Relaxed structures: bilayer AcAgP2Se6

The layers stand free in vacuum.

The bilayer (2 Ac, 2 Ag, 4 P and 12 Se atoms), relaxed in r2SCAN+rVV10:
20
Lattice="6.7719 0 0 -3.3859 5.8646 0 0 0 25.92" pbc="T T F"
Se -1.378 2.567 7.896
Se 1.852 3.388 7.896
Se -0.474 5.774 7.896
P 3.386 1.955 8.459
Ac 0 0 9.057
P 3.386 1.955 10.722
Ag 0 3.91 10.695
Se 4.659 0.29 11.414
Se 1.307 1.685 11.414
Se 4.192 3.89 11.414
Se -0.806 1.975 14.506
Se 2.079 4.18 14.506
Se -1.273 5.575 14.506
Ag 3.386 1.955 15.225
P 0 3.91 15.198
Ac 0 0 16.863
P 0 3.91 17.461
Se 3.86 0.09 18.024
Se 1.534 2.476 18.024
Se 4.763 3.298 18.024

One layer alone (1 Ac, 1 Ag, 2 P and 6 Se atoms), relaxed in r2SCAN+rVV10:
10
Lattice="6.7719 0 0 -3.3859 5.8646 0 0 0 25.92" pbc="T T F"
Se -0.809 1.971 14.498
Se 2.084 4.179 14.498
Se -1.275 5.58 14.498
P 0 3.91 15.17
Ag 3.386 1.955 15.349
Ac 0 0 16.851
P 0 3.91 17.435
Se 3.859 0.087 18.013
Se 1.532 2.479 18.013
Se 4.767 3.299 18.013
